Relaxed point defects in CaGe (Cmcm)

Each is one defect in a periodic cell, named by the atoms that it adds and removes. Nearby atoms may have rearranged, and its site needn't be the most stable one. Unless it was free, the lattice is the bulk crystal's, which may come from another functional.

One Ca vacancy (Ca23Ge24), relaxed in r2SCAN:
47
Lattice="0 10.782 0 -6.8383 5.391 -8.0128 0 -21.564 16.0256" pbc="T T T"
Ca -4.623 9.274 -5.064
Ge -4.54 6.183 -5.001
Ca -4.558 1.479 -3.005
Ge -4.532 4.567 -2.997
Ca -4.569 -1.474 -1.01
Ge -2.298 0.792 -1.009
Ge -4.554 6.188 -1.007
Ca -2.216 3.883 -0.946
Ge -2.343 -0.8 1.002
Ca -4.562 1.451 1.002
Ge -4.549 4.567 1.002
Ge 0 4.704 1.002
Ca -2.286 6.895 1.002
Ca 0 -1.332 2.924
Ca -2.216 3.883 2.949
Ge -4.554 -4.594 3.01
Ca -4.569 -1.474 3.013
Ge -2.298 0.792 3.012
Ge 0 6.297 3.019
Ca -4.558 -9.303 5.008
Ge -4.532 -6.215 5
Ge 0 -6.176 4.985
Ca -2.28 -3.912 5.008
Ge -2.306 -0.824 5.016
Ca 0 1.464 4.981
Ge -2.284 -9.985 7.006
Ca -2.269 -6.865 7.003
Ge -4.54 -4.599 7.004
Ge 0 -4.596 7.012
Ca 0 -1.474 6.997
Ca -4.623 -12.29 7.067
Ge -2.29 -11.606 9.014
Ca -4.552 -9.278 9.014
Ca 0 -9.332 9.014
Ge -4.496 -6.191 9.014
Ge 0 -6.213 9.014
Ca -2.276 -3.94 9.014
Ca 0 -12.256 11.032
Ge -2.284 -9.985 11.022
Ca -2.269 -6.865 11.026
Ge 0 -4.596 11.016
Ge 0 -16.958 13.043
Ca -2.28 -14.694 13.021
Ge -2.306 -11.606 13.013
Ca 0 -9.318 13.048
Ge 0 -15.267 15.01
Ca 0 -12.114 15.105

One Ge vacancy (Ca24Ge23), relaxed in r2SCAN:
47
Lattice="0 10.782 0 -6.8383 5.391 -8.0128 0 -21.564 16.0256" pbc="T T T"
Ge -4.567 6.222 -5.014
Ca -4.562 9.32 -4.933
Ca -4.603 1.464 -3.02
Ge -4.564 4.594 -2.997
Ca -2.276 3.929 -1.076
Ca -4.543 -1.466 -0.991
Ge -2.271 0.831 -0.996
Ge -4.546 6.225 -0.991
Ge -2.262 -0.818 1.002
Ca 0 1.388 1.002
Ca -4.535 1.496 1.002
Ge -4.491 4.578 1.002
Ca -2.187 6.817 1.002
Ge -4.546 -4.557 2.995
Ca -4.543 -1.466 2.994
Ca 0 -1.52 3.039
Ge -2.271 0.831 2.999
Ge 0 6.063 2.997
Ca -2.276 3.929 3.08
Ca -4.603 -9.318 5.023
Ge -4.564 -6.188 5
Ca -2.236 -3.927 4.993
Ge -2.274 -0.797 5.016
Ca 0 1.466 5.035
Ge 0 -6.202 5.072
Ca -4.562 -12.244 6.936
Ge -2.292 -9.948 7.021
Ca -2.295 -6.857 7.022
Ge -4.567 -4.56 7.017
Ca 0 -1.459 7.031
Ge 0 -4.589 7.051
Ge -2.348 -11.595 9.014
Ca -4.651 -9.356 9.014
Ca 0 -9.297 9.014
Ge -4.576 -6.209 9.014
Ge 0 -6.193 9.014
Ca -2.304 -3.895 9.014
Ca 0 -12.241 10.998
Ge -2.292 -9.948 11.007
Ca -2.295 -6.857 11.007
Ge 0 -4.589 10.978
Ge 0 -16.984 12.956
Ca -2.236 -14.709 13.036
Ge -2.274 -11.579 13.013
Ca 0 -9.316 12.994
Ge 0 -15.501 15.031
Ca 0 -12.302 14.99
